Relaxed structures from a DFT study of randomly placed Si atoms on Ni sites in NiSi (Pnma); 6.2 per 100 lattice sites, or 12% of the Ni sites

They can include metastable forms, forms that only their symmetry keeps from distorting, and reference structures, such as a clean host or a free molecule. Many lattices were held, and may come from another functional. Learned potentials proposed many of the starting structures, and made any amorphous part.

A periodic cell (84 Ni and 108 Si atoms), relaxed in PBEsol with the lattice free:
192
Lattice="-0.0095 6.9638 -11.4035 -9.776 -7.0428 -5.7576 -9.8068 7.0831 5.7642" pbc="T T T"
Si -8.975 0.798 -16.43
Ni -9.8 -0.978 -15.355
Si -11.357 0.853 -14.815
Si -13.157 2.605 -13.62
Si -8.286 2.674 -13.473
Ni -9.741 0.884 -13.181
Ni -14.695 4.332 -13.139
Ni -9.764 4.419 -13.131
Ni -4.79 4.398 -13.082
Ni -12.168 0.831 -12.563
Ni -7.257 0.896 -12.478
Ni -12.248 4.392 -12.486
Ni -7.249 4.437 -12.455
Si -10.641 -0.849 -11.902
Si -10.694 2.627 -11.943
Si -5.733 2.615 -11.927
Si -15.556 5.993 -11.879
Si -10.726 6.105 -11.877
Si -5.699 6.14 -11.846
Si -13.816 0.765 -10.991
Si -8.724 -2.391 -10.868
Si -8.916 0.915 -10.925
Si -13.85 4.316 -10.86
Si -8.907 4.35 -10.89
Si -3.99 4.389 -10.866
Ni -12.328 2.559 -10.372
Ni -12.286 -0.856 -10.335
Ni -7.355 2.604 -10.32
Ni -12.353 6.069 -10.295
Ni -7.385 6.054 -10.3
Ni -17.173 6.2 -10.264
Ni -7.361 -0.668 -10.204
Ni -2.421 6.005 -10.196
Si -9.821 -4.25 -9.777
Ni -14.771 2.453 -9.819
Ni -9.859 2.612 -9.686
Ni -4.906 2.609 -9.692
Ni -14.762 6.17 -9.683
Ni -9.831 -0.779 -9.634
Ni -9.866 6.061 -9.647
Ni -4.907 6.089 -9.613
Si -16.095 4.305 -9.335
Si -11.379 0.868 -9.075
Si -11.429 4.299 -9.131
Si -6.419 4.329 -9.081
Si -11.359 -2.415 -8.95
Si -6.347 0.935 -8.975
Si -1.451 4.319 -8.978
Si -11.374 7.739 -9.018
Si -6.479 7.66 -8.959
Si -16.156 7.871 -8.936
Si -13.181 2.458 -8.189
Si -13.232 -0.851 -8.06
Si -8.211 2.557 -8.1
Si -3.319 2.796 -8.116
Si -13.157 6.18 -8.075
Si -17.987 6.35 -8.06
Si -8.192 -0.755 -8.035
Si -8.27 6.026 -8.022
Si -3.277 6.1 -8.022
Si -8.219 9.566 -8.002
Si -8.383 -4.232 -7.839
Si -13.228 9.687 -7.785
Ni -9.785 4.226 -7.554
Ni -14.753 0.857 -7.453
Ni -9.78 0.886 -7.459
Ni -9.752 7.872 -7.492
Ni -9.751 -2.408 -7.353
Ni -4.663 0.86 -7.416
Ni -4.83 4.387 -7.432
Ni -4.835 7.75 -7.426
Si -14.683 4.299 -7.276
Ni -19.42 4.56 -7.34
Ni -14.608 7.882 -7.315
Ni -9.81 -6.096 -7.171
Ni -9.698 11.235 -7.242
Si -17.114 4.409 -7.027
Ni -12.38 4.258 -6.914
Ni -7.264 4.278 -6.861
Ni -12.214 -2.528 -6.787
Ni -7.283 -2.476 -6.818
Ni -12.306 0.855 -6.802
Ni -7.215 0.914 -6.776
Ni -2.36 4.442 -6.759
Ni -7.301 7.788 -6.813
Ni -12.203 7.873 -6.781
Ni -7.315 11.336 -6.76
Ni -12.148 11.433 -6.67
Si -10.848 6.017 -6.622
Si -5.802 9.539 -6.268
Si -5.704 -0.821 -6.243
Si -10.78 2.569 -6.232
Si -5.644 2.584 -6.236
Si -5.815 6.062 -6.191
Si -10.733 9.569 -6.17
Si -10.673 -4.174 -6.114
Si -10.74 -0.761 -6.135
Si -15.885 2.45 -6.052
Si -15.612 6.244 -6.059
Si -10.598 13.043 -6.054
Si -8.897 4.086 -5.368
Si -13.905 -2.523 -5.323
Si -8.907 0.842 -5.251
Si -8.947 7.974 -5.31
Si -8.914 -2.413 -5.191
Si -13.932 0.871 -5.182
Si -3.968 4.39 -5.172
Si -13.735 7.924 -5.086
Si -8.842 11.406 -5.053
Si -3.633 0.89 -5.047
Si -13.78 4.362 -4.975
Ni -7.321 2.487 -4.671
Ni -7.526 6.096 -4.677
Ni -12.388 -0.865 -4.596
Ni -7.312 -0.816 -4.608
Ni -12.384 2.534 -4.608
Ni -12.178 6.055 -4.602
Ni -7.41 9.585 -4.629
Ni -12.34 -4.28 -4.466
Ni -12.289 9.776 -4.546
Si -7.338 -4.293 -4.383
Ni -2.313 2.818 -4.441
Si -9.88 5.98 -4.372
Ni -17.377 2.732 -4.256
Ni -9.699 -4.272 -3.968
Ni -14.878 -0.905 -4
Ni -4.803 -0.849 -4.029
Ni -9.867 2.507 -3.985
Ni -4.854 2.58 -4.003
Ni -4.992 6.111 -3.966
Ni -9.845 9.648 -3.963
Ni -9.875 -0.796 -3.901
Ni -14.865 2.642 -3.905
Ni -14.726 6.173 -3.914
Si -6.392 4.331 -3.707
Si -11.275 7.939 -3.619
Si -16.311 0.874 -3.473
Si -1.39 0.856 -3.486
Si -6.508 7.8 -3.455
Si -11.329 4.192 -3.353
Si -11.38 -2.562 -3.318
Si -6.356 -2.451 -3.258
Si -11.447 0.842 -3.332
Si -6.318 0.831 -3.337
Si -16.336 4.539 -3.309
Si -8.179 2.39 -2.492
Si -3.224 -0.998 -2.409
Si -13.262 -0.875 -2.377
Si -8.207 -0.858 -2.369
Si -13.056 6.047 -2.429
Si -8.589 6.211 -2.427
Si -8.263 9.592 -2.419
Si -13.206 2.573 -2.341
Si -3.353 2.85 -2.332
Ni -14.646 4.455 -1.759
Ni -9.766 0.827 -1.745
Ni -4.671 0.847 -1.709
Ni -14.846 0.934 -1.682
Ni -9.663 4.126 -1.688
Ni -5.039 4.458 -1.733
Ni -9.911 8.024 -1.66
Si -7.347 4.391 -1.456
Si -2.327 0.937 -1.256
Ni -7.395 7.816 -1.315
Si -12.168 7.972 -1.296
Ni -12.266 0.795 -1.16
Ni -12.179 4.32 -1.191
Si -17.153 0.845 -1.069
Ni -7.257 0.795 -1.097
Si -10.721 5.995 -0.799
Si -5.823 2.535 -0.646
Si -10.707 9.86 -0.57
Si -10.73 2.52 -0.524
Si -15.63 2.812 -0.506
Si -5.972 6.228 -0.418
Si -13.878 0.856 0.446
Si -13.793 4.538 0.427
Si -8.808 8.079 0.414
Si -8.886 0.843 0.515
Si -8.659 4.133 0.537
Si -3.826 0.793 0.586
Ni -12.105 6.014 1.227
Ni -7.215 2.473 1.264
Si -12.308 2.659 1.275
Ni -7.607 6.192 1.295
Si -9.844 6.118 1.442
Ni -9.852 2.554 1.737
Ni -14.636 2.74 1.658
Si -4.934 2.663 1.707
Si -6.597 4.457 2.43
Si -11.251 4.349 2.583
Si -8.518 6.115 3.496

A periodic cell (84 Ni and 108 Si atoms), relaxed in PBEsol with the lattice free:
192
Lattice="-0.0016 0.043 -11.4116 -9.7863 -10.5552 0.0368 -9.7878 10.5565 -0.0402" pbc="T T T"
Si -8.925 -6.037 -10.985
Si -18.664 0.736 -11.011
Si -9.04 0.795 -10.953
Si -13.727 1.058 -11.043
Si -13.755 4.247 -11.037
Si -8.894 4.646 -11.01
Si -8.867 8.043 -10.995
Si -8.905 -2.697 -10.924
Si -4.048 -2.524 -10.932
Si -4.026 0.922 -10.875
Si -13.776 -6.163 -10.779
Si -13.621 -2.655 -10.648
Ni -7.443 -0.851 -10.381
Ni -12.169 2.702 -10.37
Ni -7.388 6.329 -10.363
Ni -7.507 -7.911 -10.3
Ni -7.26 -4.459 -10.289
Ni -2.531 -0.862 -10.31
Si -7.424 2.596 -10.298
Ni -2.396 2.604 -10.296
Ni -12.351 6.189 -10.279
Ni -12.277 -4.441 -10.219
Ni -17.049 -0.83 -10.189
Ni -12.323 -0.76 -10.241
Si -4.932 -4.503 -9.853
Ni -9.686 2.777 -9.92
Si -9.858 -7.932 -9.829
Ni -9.888 -0.979 -9.802
Ni -9.853 -4.382 -9.701
Ni -4.974 -0.812 -9.68
Si -14.697 -0.667 -9.659
Ni -14.717 2.619 -9.681
Ni -5.052 2.668 -9.728
Ni -9.868 6.329 -9.746
Ni -9.841 9.678 -9.703
Ni -14.694 -4.346 -9.559
Si -6.367 -2.569 -9.259
Si -6.435 4.556 -9.277
Si -11.113 0.972 -9.195
Si -11.35 -2.611 -9.086
Si -11.229 4.46 -9.114
Si -11.43 7.967 -9.102
Si -6.508 -6.324 -9
Si -11.363 -6.116 -9.013
Si -16.195 -2.627 -8.974
Si -6.495 0.792 -9.043
Si -1.597 0.779 -9.025
Si -16.385 1.067 -8.984
Si -8.294 -0.917 -8.224
Si -13.023 2.651 -8.171
Si -8.282 6.391 -8.171
Si -8.24 -4.562 -8.143
Si -3.392 2.605 -8.138
Si -18.016 -0.862 -8.033
Si -3.424 -0.88 -8.044
Si -8.408 2.667 -7.988
Si -13.245 6.164 -7.983
Si -8.4 -7.957 -7.915
Si -13.112 -4.421 -7.943
Si -12.966 -0.771 -7.942
Ni -14.609 0.921 -7.545
Ni -4.907 0.897 -7.46
Ni -14.626 4.24 -7.464
Ni -4.985 4.415 -7.482
Ni -9.796 8.011 -7.494
Ni -9.767 -6.142 -7.36
Ni -9.676 -2.688 -7.415
Ni -14.556 -2.549 -7.402
Ni -9.785 -9.791 -7.342
Ni -5.022 -2.564 -7.283
Ni -9.643 4.519 -7.344
Si -9.745 0.819 -7.166
Si -7.306 -2.694 -6.951
Ni -12.196 -6.3 -6.875
Ni -12.157 -2.604 -6.861
Ni -7.466 0.81 -6.918
Ni -2.45 0.897 -6.859
Ni -12.034 1.032 -6.891
Ni -12.15 4.376 -6.933
Si -7.303 4.627 -6.943
Ni -7.322 -6.225 -6.811
Ni -17.047 -2.553 -6.777
Ni -2.49 -2.598 -6.847
Ni -17.108 0.892 -6.792
Si -6.058 2.58 -6.367
Si -5.719 -4.553 -6.277
Si -10.733 -4.405 -6.276
Si -10.705 6.245 -6.306
Si -10.73 -7.985 -6.186
Si -15.456 -4.226 -6.195
Si -15.546 -0.774 -6.243
Si -15.575 2.583 -6.199
Si -10.67 -1.034 -6.102
Si -0.978 -0.895 -6.147
Si -5.872 -0.738 -6.115
Si -10.554 2.843 -6.11
Si -4.052 4.385 -5.379
Si -4.024 0.779 -5.267
Si -13.691 0.958 -5.309
Si -13.782 4.254 -5.284
Si -8.921 7.974 -5.253
Si -9 -6.281 -5.198
Si -13.777 -2.452 -5.192
Si -4.11 -2.511 -5.18
Si -18.722 0.819 -5.176
Si -8.885 -2.582 -5.121
Si -8.719 4.493 -4.988
Si -8.694 0.953 -4.867
Ni -7.437 -7.955 -4.616
Ni -17.15 -0.869 -4.603
Ni -12.258 -0.827 -4.554
Ni -2.615 2.617 -4.565
Ni -12.209 2.667 -4.618
Ni -7.306 6.349 -4.629
Si -7.356 -4.488 -4.471
Si -12.26 -4.399 -4.463
Ni -7.426 -0.903 -4.464
Ni -2.553 -0.878 -4.546
Si -12.301 6.214 -4.506
Ni -7.232 2.705 -4.309
Ni -14.559 -4.383 -4.079
Ni -4.864 -4.444 -4.064
Si -4.969 2.607 -4.057
Ni -9.903 -7.988 -3.957
Ni -9.76 -4.422 -4
Ni -14.695 -0.658 -4.046
Ni -14.691 2.587 -3.978
Ni -9.852 6.264 -4.008
Ni -9.843 9.66 -3.962
Ni -9.831 -0.878 -3.882
Ni -4.994 -0.833 -3.894
Ni -9.742 2.743 -3.898
Si -16.014 -2.547 -3.435
Si -16.273 0.92 -3.408
Si -11.259 0.946 -3.404
Si -1.631 0.865 -3.363
Si -11.403 -6.292 -3.269
Si -6.433 -6.334 -3.312
Si -6.449 -2.59 -3.286
Si -11.374 -2.537 -3.284
Si -11.316 4.378 -3.325
Si -6.382 4.636 -3.342
Si -11.382 8.042 -3.278
Si -6.528 0.794 -3.209
Si -8.3 -7.93 -2.377
Si -17.949 -0.885 -2.367
Si -13.096 -0.693 -2.398
Si -13.036 2.648 -2.411
Si -8.165 6.313 -2.423
Si -3.366 -0.866 -2.306
Si -13.153 -4.468 -2.157
Si -8.261 -0.896 -2.22
Si -3.425 2.614 -2.219
Si -8.188 2.711 -2.194
Si -13.206 6.149 -2.179
Si -8.273 -4.417 -2.143
Ni -9.752 -9.764 -1.773
Ni -9.759 -6.135 -1.766
Ni -9.7 0.904 -1.751
Ni -14.613 0.998 -1.832
Ni -14.598 4.282 -1.813
Ni -9.675 4.54 -1.805
Ni -9.713 7.959 -1.783
Ni -9.755 -2.676 -1.743
Ni -4.842 -2.619 -1.739
Ni -4.859 0.82 -1.669
Ni -4.819 4.456 -1.641
Si -14.587 -2.507 -1.506
Ni -12.299 -2.555 -1.166
Ni -17.104 0.976 -1.19
Ni -7.249 4.582 -1.189
Ni -7.298 -6.254 -1.113
Ni -16.958 -2.577 -1.115
Ni -7.281 -2.644 -1.062
Ni -2.418 0.856 -1.088
Ni -12.105 0.952 -1.146
Ni -12.126 4.403 -1.142
Ni -12.197 7.949 -1.096
Ni -12.182 -6.221 -1.015
Ni -7.303 0.885 -1.015
Si -5.843 -4.467 -0.776
Si -10.712 -7.969 -0.732
Si -10.738 -0.904 -0.573
Si -15.637 -0.62 -0.563
Si -10.596 2.722 -0.646
Si -5.781 2.672 -0.633
Si -10.767 -4.377 -0.524
Si -5.792 -0.891 -0.499
Si -0.912 -0.887 -0.496
Si -15.59 2.623 -0.482
Si -10.713 6.227 -0.539
Si -5.704 6.145 -0.403

A periodic cell (84 Ni and 108 Si atoms), relaxed in PBEsol with the lattice free:
192
Lattice="-0.0026 0.0799 -11.494 -9.7493 -10.568 0.0703 -9.7554 10.5734 -0.0754" pbc="T T T"
Si -13.694 1.09 -11.152
Si -18.452 0.726 -11.102
Si -9.002 0.82 -11.061
Si -13.703 4.278 -11.129
Si -8.866 4.685 -11.091
Si -8.823 8.091 -11.101
Si -8.876 -6.001 -11.049
Si -8.872 -2.671 -10.998
Si -4.011 -2.486 -11.004
Si -4.006 0.968 -10.973
Si -13.717 -6.143 -10.825
Si -13.516 -2.657 -10.696
Ni -7.419 -0.827 -10.459
Ni -12.132 2.733 -10.457
Ni -2.506 -0.812 -10.386
Si -7.401 2.619 -10.364
Ni -2.375 2.629 -10.386
Ni -12.307 6.222 -10.365
Ni -7.366 6.36 -10.422
Ni -7.475 -7.874 -10.341
Ni -7.235 -4.417 -10.332
Ni -12.301 -0.73 -10.307
Ni -12.223 -4.456 -10.205
Ni -16.963 -0.88 -10.162
Ni -9.656 2.79 -10.033
Si -9.795 -7.944 -9.937
Si -4.913 -4.465 -9.938
Ni -9.86 -0.939 -9.896
Ni -9.841 6.4 -9.86
Ni -9.811 -4.355 -9.76
Ni -4.947 -0.766 -9.772
Si -14.655 -0.635 -9.775
Ni -14.672 2.642 -9.77
Ni -5.045 2.703 -9.821
Ni -9.784 9.734 -9.812
Ni -14.627 -4.328 -9.597
Si -6.322 -2.526 -9.311
Si -11.072 1.003 -9.266
Si -6.41 4.591 -9.348
Si -11.135 4.495 -9.195
Si -11.39 8.026 -9.206
Si -11.301 -2.579 -9.131
Si -6.47 0.815 -9.118
Si -1.565 0.816 -9.095
Si -16.343 1.093 -9.059
Si -6.469 -6.292 -9.044
Si -11.28 -6.132 -9.047
Si -16.112 -2.64 -8.966
Si -8.287 -0.904 -8.308
Si -12.971 2.672 -8.263
Si -8.213 -4.556 -8.183
Si -3.395 2.623 -8.23
Si -8.291 6.421 -8.238
Si -3.427 -0.842 -8.116
Si -8.435 2.697 -8.06
Si -13.223 6.195 -8.066
Si -8.409 -7.947 -7.959
Si -13.053 -4.424 -7.956
Si -17.95 -0.866 -8.047
Si -12.972 -0.764 -7.998
Ni -14.563 0.95 -7.61
Ni -9.779 8.051 -7.557
Ni -4.902 0.921 -7.501
Ni -14.569 4.252 -7.531
Ni -4.975 4.428 -7.541
Ni -9.746 -9.806 -7.352
Ni -9.731 -6.114 -7.367
Ni -9.635 -2.694 -7.436
Ni -14.493 -2.581 -7.395
Ni -5.008 -2.546 -7.315
Ni -9.607 4.559 -7.332
Si -9.713 0.831 -7.219
Si -7.282 -2.667 -7.012
Ni -7.446 0.826 -7.011
Ni -11.997 1.053 -6.969
Ni -12.102 4.396 -7.034
Si -7.292 4.648 -7.023
Ni -12.154 -6.32 -6.913
Ni -7.297 -6.227 -6.851
Ni -12.106 -2.569 -6.908
Ni -2.491 -2.558 -6.932
Ni -17.047 0.923 -6.861
Ni -2.447 0.939 -6.939
Ni -16.991 -2.564 -6.78
Si -6.087 2.601 -6.411
Si -10.732 6.291 -6.366
Si -5.703 -4.544 -6.332
Si -10.745 -4.394 -6.292
Si -15.496 -0.763 -6.299
Si -15.517 2.607 -6.265
Si -10.679 -7.985 -6.22
Si -15.41 -4.24 -6.194
Si -0.998 -0.872 -6.18
Si -10.525 2.861 -6.152
Si -10.625 -1.018 -6.14
Si -5.859 -0.715 -6.148
Si -13.633 0.978 -5.372
Si -13.715 4.275 -5.355
Si -4.028 4.403 -5.437
Si -3.989 0.779 -5.313
Si -8.913 7.989 -5.31
Si -8.975 -6.252 -5.218
Si -4.075 -2.496 -5.218
Si -13.714 -2.448 -5.203
Si -18.639 0.828 -5.222
Si -8.84 -2.571 -5.15
Si -8.662 4.515 -5.013
Si -8.612 0.98 -4.93
Ni -7.417 -7.922 -4.663
Ni -17.087 -0.89 -4.626
Ni -12.212 -0.814 -4.59
Ni -2.605 2.633 -4.616
Ni -12.165 2.684 -4.65
Ni -7.279 6.398 -4.644
Si -7.322 -4.472 -4.497
Ni -7.391 -0.897 -4.479
Ni -2.541 -0.871 -4.55
Si -12.261 6.227 -4.51
Si -12.209 -4.4 -4.42
Ni -7.198 2.743 -4.312
Ni -14.493 -4.386 -4.093
Ni -4.85 -4.431 -4.117
Ni -14.647 -0.62 -4.104
Si -4.947 2.615 -4.128
Ni -9.825 6.283 -4.051
Ni -9.878 -7.98 -4.005
Ni -9.738 -4.396 -4.012
Ni -14.639 2.607 -4.04
Ni -9.806 9.694 -4.025
Ni -9.788 -0.843 -3.928
Ni -4.967 -0.814 -3.922
Ni -9.7 2.744 -3.937
Si -16.226 0.958 -3.495
Si -15.88 -2.534 -3.431
Si -1.615 0.888 -3.386
Si -11.224 0.96 -3.435
Si -11.266 4.385 -3.355
Si -6.343 4.671 -3.357
Si -11.363 -6.304 -3.256
Si -6.385 -6.316 -3.337
Si -6.398 -2.584 -3.306
Si -11.324 -2.502 -3.298
Si -11.331 8.072 -3.316
Si -6.496 0.814 -3.235
Si -8.147 6.328 -2.454
Si -8.303 -7.871 -2.434
Si -17.867 -0.862 -2.388
Si -13.078 -0.676 -2.438
Si -13.01 2.665 -2.447
Si -3.351 -0.855 -2.315
Si -8.242 -4.395 -2.167
Si -8.238 -0.892 -2.247
Si -3.443 2.635 -2.249
Si -8.159 2.724 -2.204
Si -13.181 6.168 -2.203
Si -13.14 -4.435 -2.121
Ni -14.586 1.007 -1.858
Ni -9.706 -9.77 -1.75
Ni -9.669 0.91 -1.779
Ni -14.555 4.297 -1.825
Ni -9.642 4.548 -1.81
Ni -9.667 7.997 -1.811
Ni -9.734 -6.09 -1.746
Ni -9.732 -2.671 -1.726
Ni -4.819 -2.606 -1.726
Ni -4.838 0.825 -1.678
Ni -4.803 4.483 -1.625
Si -14.553 -2.44 -1.416
Ni -17.052 1.093 -1.321
Ni -12.271 -2.505 -1.191
Ni -12.081 0.971 -1.189
Ni -12.088 4.416 -1.171
Ni -7.229 4.608 -1.203
Ni -7.277 -6.237 -1.142
Ni -16.894 -2.58 -1.119
Ni -7.26 -2.627 -1.08
Ni -2.398 0.88 -1.113
Ni -12.141 7.982 -1.138
Ni -12.141 -6.225 -1.008
Ni -7.274 0.88 -1.042
Si -5.837 -4.454 -0.768
Si -10.659 -7.958 -0.731
Si -10.57 2.723 -0.668
Si -10.723 -0.881 -0.579
Si -15.743 -0.558 -0.569
Si -5.781 2.685 -0.647
Si -10.681 6.249 -0.567
Si -10.781 -4.352 -0.491
Si -5.766 -0.883 -0.5
Si -0.887 -0.857 -0.486
Si -15.546 2.648 -0.497
Si -15.437 -4.394 -0.328

A periodic cell (84 Ni and 108 Si atoms), relaxed in PBEsol with the lattice free:
192
Lattice="4.9206 0.0606 -11.5009 9.7782 6.9999 5.6847 4.8923 -14.0556 0.0614" pbc="T T T"
Si 5.944 -2.712 -10.783
Ni 7.32 -7.829 -10.308
Ni 7.334 -4.434 -10.257
Si 7.29 -0.716 -10.129
Ni 9.802 -11.183 -9.756
Ni 9.809 -4.398 -9.77
Ni 4.996 -0.853 -9.784
Ni 9.833 -7.816 -9.709
Si 8.294 -6.139 -9.059
Si 8.481 1.146 -9.092
Si 8.298 -9.494 -9.024
Si 8.288 -2.728 -9.007
Si 11.182 -0.774 -8.277
Si 11.443 -11.249 -8.185
Si 11.437 -4.486 -8.207
Si 11.481 -7.91 -8.125
Si 6.498 -7.826 -8.059
Si 6.471 -4.44 -8.01
Si 11.018 2.432 -8.046
Si 6.389 -0.963 -7.824
Ni 9.934 -9.564 -7.478
Ni 9.946 -6.208 -7.528
Ni 4.943 -2.704 -7.407
Ni 9.934 -2.668 -7.408
Ni 14.896 -9.648 -7.34
Ni 14.927 -6.146 -7.297
Ni 14.538 -2.417 -7.294
Ni 9.762 0.738 -7.29
Si 4.979 1.017 -7.321
Si 12.296 4.358 -7.149
Si 12.271 -2.547 -7.037
Ni 7.513 -13.034 -6.866
Ni 12.404 -9.644 -6.856
Ni 12.422 -6.132 -6.91
Ni 7.283 1.001 -6.915
Ni 7.413 -9.544 -6.808
Ni 7.446 -6.163 -6.775
Ni 7.417 -2.724 -6.763
Ni 12.206 0.843 -6.829
Si 13.864 -7.891 -6.391
Si 8.94 -4.453 -6.432
Si 8.958 2.649 -6.267
Si 8.965 -7.881 -6.215
Si 13.829 -4.402 -6.169
Si 8.864 -0.97 -6.199
Si 4.001 -0.942 -6.204
Si 8.926 -11.174 -6.127
Si 13.774 -0.673 -6.071
Si 13.693 2.515 -6.115
Si 13.658 6.202 -6.102
Si 5.754 -9.562 -5.277
Si 10.822 -6.29 -5.336
Si 10.774 -9.588 -5.231
Si 5.809 -6.134 -5.178
Si 5.789 -2.73 -5.154
Si 10.827 -2.51 -5.16
Si 15.541 -2.516 -5.166
Si 15.605 0.906 -5.191
Si 10.906 4.313 -5.152
Si 15.861 -5.978 -5.128
Si 10.62 0.864 -5.147
Si 5.864 0.9 -4.978
Ni 7.291 -7.899 -4.651
Ni 7.24 -0.965 -4.652
Ni 7.311 2.71 -4.709
Ni 7.264 -11.337 -4.622
Ni 12.425 -7.895 -4.635
Ni 7.469 -4.433 -4.571
Ni 17.128 -4.146 -4.576
Ni 2.387 -0.887 -4.609
Ni 12.142 -4.384 -4.495
Ni 12.157 -0.698 -4.508
Ni 12.171 2.513 -4.455
Ni 17.064 -7.868 -4.243
Si 9.808 -4.501 -4.113
Ni 4.825 -7.875 -3.961
Ni 9.78 -7.901 -4.012
Si 14.756 -7.812 -3.982
Ni 14.665 -4.295 -3.964
Ni 4.776 -0.912 -3.995
Ni 9.743 2.656 -3.984
Ni 9.726 -11.323 -3.939
Ni 4.844 -4.439 -3.929
Ni 9.695 -0.916 -3.943
Ni 14.626 -0.796 -3.908
Ni 14.629 2.608 -3.926
Si 8.271 0.878 -3.654
Si 18.164 -6.002 -3.498
Si 3.274 -2.699 -3.455
Si 3.297 0.957 -3.475
Si 13.203 -9.691 -3.368
Si 8.192 -9.61 -3.396
Si 13.131 -6.036 -3.375
Si 13.083 -2.546 -3.447
Si 13.134 4.358 -3.352
Si 8.191 -6.277 -3.347
Si 8.214 -2.601 -3.348
Si 13.118 0.897 -3.209
Si 11.428 -7.888 -2.495
Si 6.474 2.768 -2.483
Si 6.275 -11.365 -2.409
Si 6.439 -7.907 -2.365
Si 6.461 -4.422 -2.352
Si 16.307 -4.288 -2.361
Si 6.366 -1.041 -2.445
Si 1.515 -0.71 -2.404
Si 11.297 -0.776 -2.333
Si 11.292 2.556 -2.286
Si 11.336 -4.379 -2.225
Si 16.312 -7.912 -2.051
Ni 9.858 -9.601 -1.871
Ni 9.876 -6.234 -1.832
Ni 14.799 -6.059 -1.812
Ni 4.856 -2.71 -1.774
Ni 9.837 -2.566 -1.758
Ni 14.727 -2.539 -1.841
Ni 4.932 0.843 -1.835
Ni 4.909 -9.542 -1.732
Ni 4.942 -6.141 -1.717
Ni 9.639 0.85 -1.741
Ni 14.76 0.854 -1.707
Ni 9.889 4.345 -1.742
Ni 2.324 -2.7 -1.329
Si 7.303 0.833 -1.309
Ni 7.381 -9.677 -1.167
Ni 12.35 -9.54 -1.236
Ni 12.348 -6.206 -1.23
Ni 12.281 -2.527 -1.246
Ni 2.438 1.064 -1.247
Ni 7.419 -6.186 -1.137
Ni 7.359 -2.66 -1.132
Ni 12.278 4.277 -1.054
Ni 12.25 0.883 -1.027
Si 8.848 -4.416 -0.819
Si 13.78 -4.311 -0.735
Si 3.735 -0.91 -0.708
Si 8.921 -11.361 -0.643
Si 8.866 -7.941 -0.598
Si 13.899 -7.856 -0.643
Si 8.793 2.7 -0.6
Si 3.915 -4.399 -0.496
Si 8.849 -0.961 -0.475
Si 13.761 -0.865 -0.506
Si 13.816 2.566 -0.474
Si 3.996 -7.85 -0.43
Si 10.712 -9.573 0.306
Si 10.745 -6.29 0.333
Si 15.607 -6.052 0.428
Si 10.712 -2.475 0.399
Si 5.559 0.728 0.413
Si 10.567 0.823 0.439
Si 5.837 -9.58 0.495
Si 5.849 -6.175 0.513
Si 5.749 -2.716 0.471
Si 10.635 4.289 0.531
Si 5.767 -13.023 0.567
Ni 12.265 -7.931 0.975
Ni 7.359 -11.365 1.111
Ni 7.37 -7.951 1.134
Ni 7.442 -4.464 1.133
Ni 7.173 -0.859 1.065
Ni 12.138 -0.81 1.125
Ni 12.125 2.53 1.053
Si 12.251 -4.342 1.152
Si 7.252 2.572 1.262
Si 9.751 -4.421 1.45
Ni 4.992 2.707 1.422
Ni 14.704 -7.841 1.541
Ni 14.545 -4.248 1.543
Ni 9.789 -7.935 1.587
Ni 4.649 -1 1.567
Ni 9.587 2.468 1.629
Ni 9.678 -0.854 1.739
Si 13.33 -6.208 2.15
Si 8.219 -2.544 2.217
Si 8.509 4.493 2.152
Si 8.427 -9.683 2.382
Si 8.367 -6.299 2.447
Si 13.034 -2.491 2.441
Si 13.114 0.851 2.372
Si 8.143 0.719 2.488
Si 11.343 -7.94 3.158
Si 11.297 2.441 3.218
Si 11.239 -0.862 3.402
Si 10.943 -4.181 3.5
Ni 9.769 0.865 4.04
Ni 14.576 -6.161 4.16
Si 9.844 4.299 4.156
Si 12.296 -6.08 4.336
Ni 12.196 -2.566 4.647
Ni 12.236 0.844 4.636
Si 13.784 -4.203 5.256
